Computed properties of Li3Cl2At (Imm2)

The starting structure is a guess, made by putting other elements into another crystal's structure, with its cell estimated from like compounds, by learned potentials and a fit to DFT's volumes.

How was it computed?
Our DFT code relaxed the cell in r2SCAN, with our DFT code's soft PAW datasets, plane waves to 620 eV, Gaussian smearing of 0.02 eV. A copy was also relaxed with the hybrid HSE06 (our DFT code) and PBEsol (our DFT code).

Computing times, on virtual CPUs of a shared AMD EPYC server
Method | k-points | One run
r2SCAN (our DFT code) | 7×7×7 | 85 s on 1 CPU
PBEsol (our DFT code) | 7×7×7 | 61 s on 1 CPU
r2SCAN+D3(BJ) (our DFT code) | 7×7×7 | 51 s on 1 CPU
MN15-L (VASP) | 7×7×7 | not given
HISS (our DFT code) | 4×4×4 | 83 s on 2 CPUs
HSE06 (our DFT code) | 4×4×4 | 80 s on 2 CPUs
One run is the wall time to compute the 6-atom cell from scratch, at fixed geometry with those k-points, plus any analysis of its bands, orbitals and charges, which differs between methods. Semilocal runs correct the energies, forces and stresses of HISS (our DFT code) and HSE06 (our DFT code) for a coarse k-mesh, and a single run's time leaves them out.

Spin-orbit coupling splits the 6p bands of At by 2 eV or more, so the gaps, masses and densities of states of a method without it are rough. The HSE06 k-mesh is coarse, which can put its gap about 0.05 eV off.

Where are the atoms?
data_Li3Cl2At
_symmetry_space_group_name_H-M 'Imm2'
_symmetry_Int_Tables_number 44
_cell_length_a 4.224
_cell_length_b 12.655
_cell_length_c 5.598
_cell_angle_alpha 90
_cell_angle_beta 90
_cell_angle_gamma 90
loop_
_atom_site_label
_atom_site_fract_x
_atom_site_fract_y
_atom_site_fract_z
Li1 0 0 0.0047
Li2 0 0.3096 0.129
Cl1 0 0.1743 0.8364
At1 0.5 0 0.3436

What is known of its stability?
At 0 K, r2SCAN finds no imaginary vibration at the zone centre.

What does the calculation predict?
Property | r2SCAN | HSE06 | PBEsol
Band gap (eV) | 3.86 | 4.17 | 3.18
Formation energy (eV/atom) | −1.815 | −1.761 | −1.609
Volume per atom (Å³) | 24.94 | 25.00 | 24.27
Mean static permittivity | 5.5 | n/a | 5.7
Bulk modulus (GPa) | n/a | 20 | 20
Harmonic-mean electron mass (m_e) | 0.399 | 0.390 | 0.381

In r2SCAN the gap is nearly direct; the valence edge is mainly At p.